Relaxed surfaces of LiSr15O32 (C2)

Miller indices refer to the conventional cell with roughly a = 16.5 Å, b = 10.0 Å, c = 10.0 Å, beta = 127.3°. A slab's termination, or an adsorbate's site, needn't be the most stable one. Unless it was free, the lattice is the bulk crystal's, which may come from another functional.

A (100) slab (2 Li, 64 O and 30 Sr atoms, net moment 1.7 μB), relaxed in r2SCAN with the first 48 atoms held:
96
Lattice="10.032 0 0 0 10.1334 0 0 0 26.778" pbc="T T F"
O 0.013 4.819 10.925
O 2.506 2.425 10.972
O 7.495 2.438 10.988
O 4.988 4.95 10.961
O 2.491 7.374 10.965
O 7.483 7.394 10.995
O 0.03 9.954 10.992
O 4.979 9.969 11.039
Sr 10.012 2.309 11.693
Sr 4.996 2.43 11.744
Sr 2.507 4.9 11.712
Sr 7.502 4.908 11.702
Sr 10.011 7.453 11.687
Sr 2.486 9.964 11.736
Sr 7.523 9.973 11.725
Sr 4.995 7.42 11.751
O 2.479 2.301 12.449
O 5.046 4.919 12.446
O 9.995 4.904 12.399
O 2.467 7.479 12.443
O 7.522 2.314 12.465
O 7.507 7.499 12.472
O 10.004 9.923 12.477
O 5.029 10.053 12.513
O 7.499 0.099 14.317
O 0.118 2.389 14.265
O 7.684 4.853 14.291
O 2.521 4.964 14.265
O 9.897 7.398 14.287
O 4.993 7.607 14.319
O 2.508 9.969 14.267
O 4.945 2.983 14.459
Sr 2.563 2.36 15.006
Sr 7.394 2.491 15.008
Sr 0.112 4.87 15.001
Li 4.455 4.87 15.001
Sr 7.394 7.25 14.994
Sr 2.563 7.381 14.996
Sr 5.04 9.937 15.001
Sr 9.97 9.937 15.001
O 4.945 6.757 15.544
O 4.993 2.133 15.683
O 9.897 2.343 15.716
O 2.521 4.777 15.737
O 7.684 4.888 15.712
O 0.118 7.351 15.737
O 7.499 9.642 15.685
O 2.508 9.905 15.736
O 4.996 2.428 7.65
O 2.421 5.038 7.641
O 7.595 5.02 7.638
O 10.029 2.472 7.653
O 5.018 7.454 7.673
O 2.735 9.967 7.705
O 7.426 10.003 7.697
O 0.017 8.295 8.234
Sr 2.461 2.297 8.406
Sr 7.541 2.329 8.375
Sr 10.028 4.753 8.519
Sr 5.005 4.932 8.45
Sr 2.438 7.513 8.467
Sr 7.594 7.529 8.453
Sr 5.124 9.981 8.528
Li 9.6 10.11 8.975
O 9.995 2.046 9.074
O 5.021 2.34 9.142
O 2.519 4.787 9.114
O 7.499 4.831 9.119
O 10.019 7.132 9.096
O 2.572 9.995 9.111
O 5.021 7.49 9.161
O 7.59 10.012 9.183
O 7.504 2.288 17.541
O 7.502 7.397 17.535
O 4.998 9.855 17.49
O 2.476 2.319 17.561
O 5.029 4.817 17.591
O 10.012 4.851 17.579
O 2.5 7.388 17.55
O 10.018 9.933 17.555
Sr 4.992 2.333 18.217
Sr 10.021 2.318 18.242
Sr 5.005 7.319 18.193
Sr 10.007 7.387 18.231
Sr 2.496 9.91 18.241
Sr 7.502 9.915 18.23
Sr 7.498 4.839 18.256
Sr 2.518 4.854 18.256
O 7.503 2.324 19.037
O 2.506 7.376 19.045
O 7.497 7.35 19.031
O 5.005 9.886 18.984
O 2.49 2.31 19.057
O 4.999 4.823 19.092
O 0.005 4.852 19.069
O 10.008 9.908 19.052

A (100) slab (2 Li, 64 O and 30 Sr atoms, net moment 1.7 μB), relaxed in r2SCAN with the first 32 atoms held:
96
Lattice="10.032 0 0 0 10.1334 0 0 0 28.5305" pbc="T T F"
O 2.479 2.301 12.449
O 5.046 4.919 12.446
O 9.995 4.904 12.399
O 2.467 7.479 12.443
O 7.522 2.314 12.465
O 7.507 7.499 12.472
O 10.004 9.923 12.477
O 5.029 10.053 12.513
O 7.499 0.099 14.317
O 0.118 2.389 14.265
O 7.684 4.853 14.291
O 2.521 4.964 14.265
O 9.897 7.398 14.287
O 4.993 7.607 14.319
O 2.508 9.969 14.267
O 4.945 2.983 14.459
Sr 2.563 2.36 15.006
Sr 7.394 2.491 15.008
Sr 0.112 4.87 15.001
Li 4.455 4.87 15.001
Sr 7.394 7.25 14.994
Sr 2.563 7.381 14.996
Sr 5.04 9.937 15.001
Sr 9.97 9.937 15.001
O 4.945 6.757 15.544
O 4.993 2.133 15.683
O 9.897 2.343 15.716
O 2.521 4.777 15.737
O 7.684 4.888 15.712
O 0.118 7.351 15.737
O 7.499 9.642 15.685
O 2.508 9.905 15.736
O 5.074 2.328 7.648
O 2.452 5.008 7.623
O 10.004 2.445 7.661
O 7.592 5.025 7.664
O 5.103 7.528 7.671
O 2.726 9.965 7.702
O 0.037 8.289 8.229
Sr 2.459 2.316 8.418
Sr 5.032 4.925 8.439
Sr 7.556 2.318 8.5
Sr 10.026 4.739 8.519
Sr 2.453 7.48 8.48
Sr 7.605 7.526 8.559
Sr 5.164 9.982 8.602
O 7.516 10.017 8.98
Li 9.461 10.081 9.048
O 10.025 2.11 9.11
O 4.979 2.378 9.141
O 2.528 4.812 9.108
O 7.512 4.845 9.146
O 0.011 7.128 9.092
O 2.549 9.99 9.08
O 4.991 7.455 9.158
O 0.054 4.853 10.932
O 2.537 2.412 10.969
O 7.497 2.458 10.992
O 4.994 4.953 10.954
O 2.506 7.41 10.965
O 7.53 7.398 10.998
O 0.058 9.94 10.987
O 4.954 9.96 11.043
Sr 7.515 9.979 11.627
Sr 10.022 2.342 11.744
Sr 2.525 4.897 11.706
Sr 7.504 4.914 11.724
Sr 10.03 7.428 11.743
Sr 5.005 2.44 11.768
Sr 5.001 7.409 11.774
Sr 2.485 9.969 11.773
O 2.501 7.392 17.542
O 7.523 7.389 17.532
O 5.023 9.838 17.481
O 2.473 2.3 17.56
O 0.005 4.818 17.57
O 5.01 4.833 17.563
O 9.999 9.973 17.553
O 7.436 2.371 17.707
Sr 4.913 2.33 18.192
Sr 7.505 4.938 18.201
Sr 4.996 7.321 18.186
Sr 0.008 7.359 18.225
Sr 2.512 9.888 18.234
Sr 0.042 2.311 18.315
Sr 2.521 4.859 18.254
Sr 7.527 9.839 18.3
O 2.549 7.336 19.036
O 7.485 7.358 19.028
O 0.116 9.743 19.019
O 5.002 9.912 18.974
O 2.496 2.326 19.057
O 5.023 4.805 19.063
O 10.018 4.871 19.061
O 7.333 2.54 19.238
O 8.173 1.615 19.84

A (10-1) slab (3 Li, 96 O and 45 Sr atoms, net moment 2.9 μB), relaxed in r2SCAN with the first 48 atoms held:
144
Lattice="10.032 0 0 0 13.1311 0 0 0 28.9949" pbc="T T F"
O 4.945 6.092 12.766
O 10.009 12.523 13.21
O 7.495 2.628 13.346
Sr 4.996 3.383 13.347
Sr 7.394 6.647 13.254
O 2.491 10.677 13.337
Sr 7.579 0.071 13.43
O 2.506 2.611 13.359
O 0.118 5.905 13.362
Sr 2.563 6.646 13.384
O 9.897 7.356 13.394
Sr 4.995 9.892 13.391
Sr 10.011 9.956 13.424
O 7.483 10.648 13.358
O 4.881 12.493 13.42
O 5.134 0.812 13.452
Sr 10.012 3.334 13.468
O 2.479 4.089 13.468
O 7.522 4.106 13.455
O 2.467 9.2 13.457
O 7.507 9.171 13.477
Sr 2.378 0.07 13.561
O 4.993 7.325 13.604
O 9.961 0.625 14.048
O 7.499 5.98 15.653
O 5.029 4.177 15.849
Sr 5.128 0.101 15.94
Li 9.471 0.101 15.94
O 2.668 0.812 15.916
O 4.979 2.704 15.948
Sr 2.486 3.401 15.946
Sr 7.523 3.39 15.937
O 2.508 5.931 15.916
Sr 5.04 6.667 15.94
Sr 9.97 6.667 15.94
O 10.004 9.191 15.901
Sr 2.486 9.932 15.935
Sr 7.523 9.943 15.944
O 4.979 10.629 15.933
O 0.03 10.676 15.917
O 7.537 12.495 15.854
O 7.537 0.838 16.027
O 0.03 2.657 15.964
O 10.004 4.142 15.98
O 2.508 7.402 15.965
O 5.029 9.156 16.032
O 2.668 12.522 15.965
O 7.499 7.353 16.228
O 4.995 6.076 7.596
O 5.01 0.729 7.752
Sr 2.532 0.076 8.288
O 0.08 0.81 8.327
Sr 5.002 3.196 8.344
O 2.619 4.082 8.349
O 10.03 5.883 8.312
O 4.995 7.2 8.34
O 7.455 9.159 8.321
O 2.488 10.653 8.346
O 9.915 12.467 8.292
Sr 7.47 0.1 8.418
O 7.578 2.647 8.445
Sr 10.022 3.37 8.437
O 7.373 4.116 8.358
O 2.554 9.167 8.378
Sr 10.013 9.937 8.405
Sr 5.002 10.031 8.431
O 7.504 10.642 8.437
O 2.443 2.612 8.481
Sr 2.47 6.595 8.511
Sr 7.549 6.622 8.487
O 0 7.357 8.511
O 5.012 12.613 8.578
O 2.472 12.48 10.6
O 5 2.52 10.739
Sr 0.005 0.058 10.771
O 7.548 0.797 10.827
O 4.997 4.014 10.799
O 10.005 4.069 10.818
O 6.98 7.275 10.804
O 9.991 9.145 10.846
O 5.005 9.173 10.805
Sr 2.52 3.385 10.894
Sr 7.476 3.407 10.879
O 2.32 5.927 10.88
O 7.733 5.986 10.856
O 2.906 7.295 10.864
Sr 2.493 9.907 10.874
Sr 7.491 9.895 10.874
O 10.022 10.626 10.871
O 4.977 10.656 10.893
O 7.466 12.447 10.902
Sr 4.956 0.067 11.031
O 10.012 2.593 10.992
Sr 0.031 6.656 10.956
O 2.463 0.747 11.119
Li 4.938 7.141 11.169
O 9.95 12.726 17.836
Sr 2.334 0.119 18.296
O 4.964 6.076 18.335
Sr 10.02 10.067 18.311
Sr 10.019 3.318 18.441
O 2.475 9.289 18.37
Sr 5 9.979 18.442
O 7.503 10.66 18.379
Sr 7.599 0.112 18.486
O 4.885 0.813 18.497
O 2.518 2.646 18.5
O 7.437 2.722 18.488
Sr 4.983 3.456 18.454
O 7.602 4.201 18.542
O 0.034 6.038 18.48
Sr 2.52 6.817 18.521
O 5.157 12.489 18.521
O 2.433 4.131 18.595
Sr 7.431 6.735 18.637
O 2.538 10.747 18.614
O 9.9 7.499 18.75
O 7.487 9.24 18.81
O 9.992 0.689 18.864
O 5.001 7.333 19.162
Li 4.566 6.076 20.615
O 0.014 10.677 20.577
O 2.502 12.672 20.75
O 5.22 4.249 20.839
Sr 4.949 0.2 20.95
O 0.017 2.61 20.874
O 4.928 2.786 20.909
O 2.645 6.103 20.942
O 5.027 10.273 20.877
Sr 7.511 3.242 20.951
Sr 2.47 3.317 20.977
Sr 0.169 6.421 20.997
O 2.294 7.563 21.007
O 7.491 12.541 20.965
O 7.454 0.868 21.116
O 9.966 4.064 21.131
Sr 2.397 10.088 21.085
Sr 7.694 10.196 21.143
O 7.631 6.447 21.18
Sr 0.048 0.049 21.251
O 2.53 0.833 21.49
O 8.09 7.675 21.56
O 0.039 10.751 22.058
O 4.691 10.898 22.058
